Relaxed crystal structures

P2O5 (Fdd2), no spin, relaxed in r2SCAN:
{"group": "Fdd2", "cell": {"a": 16.367, "b": 8.136, "c": 5.322}, "sites": [["P", "16b", 0.0753, 0.0802, 0.847], ["O", "8a", 0, 0, -0.0099], ["O", "16b", 0.1137, 0.179, 0.0716], ["O", "16b", 0.0562, 0.1658, 0.6159]]}
